Relaxed structures: TiTaAl

The outermost plane of Al on both faces of a (10-10) film of TiTaAl was replaced by Ga, Cd or In. The film has 12 atoms in its cell. They relaxed, at the in-plane lattice that an earlier step gave it.

A (10-10) film of TiTaAl, about 8 Å thick, relaxed in PBEsol:
12
Lattice="4.56 0 0 0 5.4167 0 0 0 19.5819" pbc="T T F"
Ti 0 1.354 6.55
Al 0 4.063 6.491
Ta 2.28 0.034 7.81
Ta 2.28 2.674 7.81
Al 0 1.354 9.15
Ti 0 4.063 9.095
Al 2.28 4.063 10.432
Ti 2.28 1.354 10.486
Ta 0 2.743 11.772
Ta 0 5.382 11.772
Ti 2.28 4.063 13.032
Al 2.28 1.354 13.091

A (10-10) film of TiTaAl, about 8 Å thick, relaxed in r2SCAN:
12
Lattice="4.56 0 0 0 5.4167 0 0 0 19.5819" pbc="T T F"
Ti 0 1.354 6.496
Al 0 4.063 6.48
Ta 2.28 0.032 7.788
Ta 2.28 2.676 7.788
Al 0 1.354 9.125
Ti 0 4.063 9.104
Ti 2.28 1.354 10.478
Al 2.28 4.063 10.456
Ta 0 2.74 11.794
Ta 0 5.385 11.794
Al 2.28 1.354 13.102
Ti 2.28 4.063 13.086

A (10-10) film of TiTaAl, about 8 Å thick, with Ga for the outermost Al, relaxed in PBEsol:
12
Lattice="4.56 0 0 0 5.4167 0 0 0 19.5993" pbc="T T F"
Ga 0 4.063 6.537
Ti 0 1.354 6.552
Ta 2.28 0.039 7.818
Ta 2.28 2.67 7.818
Ti 0 4.063 9.114
Al 0 1.354 9.157
Al 2.28 4.063 10.443
Ti 2.28 1.354 10.485
Ta 0 2.747 11.781
Ta 0 5.378 11.781
Ti 2.28 4.063 13.047
Ga 2.28 1.354 13.062

A (10-10) film of TiTaAl, about 8 Å thick, with Ga for the outermost Al, relaxed in r2SCAN:
12
Lattice="4.56 0 0 0 5.4167 0 0 0 19.5993" pbc="T T F"
Ti 0 1.354 6.501
Ga 0 4.063 6.519
Ta 2.28 0.038 7.798
Ta 2.28 2.671 7.798
Al 0 1.354 9.136
Ti 0 4.063 9.12
Ti 2.28 1.354 10.479
Al 2.28 4.063 10.464
Ta 0 2.746 11.802
Ta 0 5.379 11.802
Ga 2.28 1.354 13.08
Ti 2.28 4.063 13.098

A (10-10) film of TiTaAl, about 8 Å thick, with Cd for the outermost Al, relaxed in PBEsol:
12
Lattice="4.56 0 0 0 5.4167 0 0 0 19.5993" pbc="T T F"
Cd 0 4.063 6.308
Ti 0 1.354 6.612
Ta 2.28 0.052 7.845
Ta 2.28 2.656 7.845
Ti 0 4.063 9.038
Al 0 1.354 9.194
Al 2.28 4.063 10.405
Ti 2.28 1.354 10.561
Ta 0 2.761 11.754
Ta 0 5.364 11.754
Ti 2.28 4.063 12.987
Cd 2.28 1.354 13.292

A (10-10) film of TiTaAl, about 8 Å thick, with Cd for the outermost Al, relaxed in r2SCAN:
12
Lattice="4.56 0 0 0 5.4167 0 0 0 19.5993" pbc="T T F"
Cd 0 4.063 6.285
Ti 0 1.354 6.564
Ta 2.28 0.053 7.83
Ta 2.28 2.656 7.83
Ti 0 4.063 9.045
Al 0 1.354 9.174
Al 2.28 4.063 10.425
Ti 2.28 1.354 10.554
Ta 0 2.761 11.77
Ta 0 5.364 11.77
Ti 2.28 4.063 13.036
Cd 2.28 1.354 13.315

A (10-10) film of TiTaAl, about 8 Å thick, with In for the outermost Al, relaxed in PBEsol:
12
Lattice="4.56 0 0 0 5.4167 0 0 0 19.5993" pbc="T T F"
In 0 4.063 6.251
Ti 0 1.354 6.589
Ta 2.28 0.049 7.838
Ta 2.28 2.66 7.838
Ti 0 4.063 9.054
Al 0 1.354 9.184
Al 2.28 4.063 10.416
Ti 2.28 1.354 10.545
Ta 0 2.757 11.762
Ta 0 5.368 11.762
Ti 2.28 4.063 13.01
In 2.28 1.354 13.348

A (10-10) film of TiTaAl, about 8 Å thick, with In for the outermost Al, relaxed in r2SCAN:
12
Lattice="4.56 0 0 0 5.4167 0 0 0 19.5993" pbc="T T F"
In 0 4.063 6.222
Ti 0 1.354 6.543
Ta 2.28 0.048 7.822
Ta 2.28 2.66 7.822
Ti 0 4.063 9.059
Al 0 1.354 9.165
Al 2.28 4.063 10.435
Ti 2.28 1.354 10.54
Ta 0 2.757 11.778
Ta 0 5.368 11.778
Ti 2.28 4.063 13.057
In 2.28 1.354 13.378
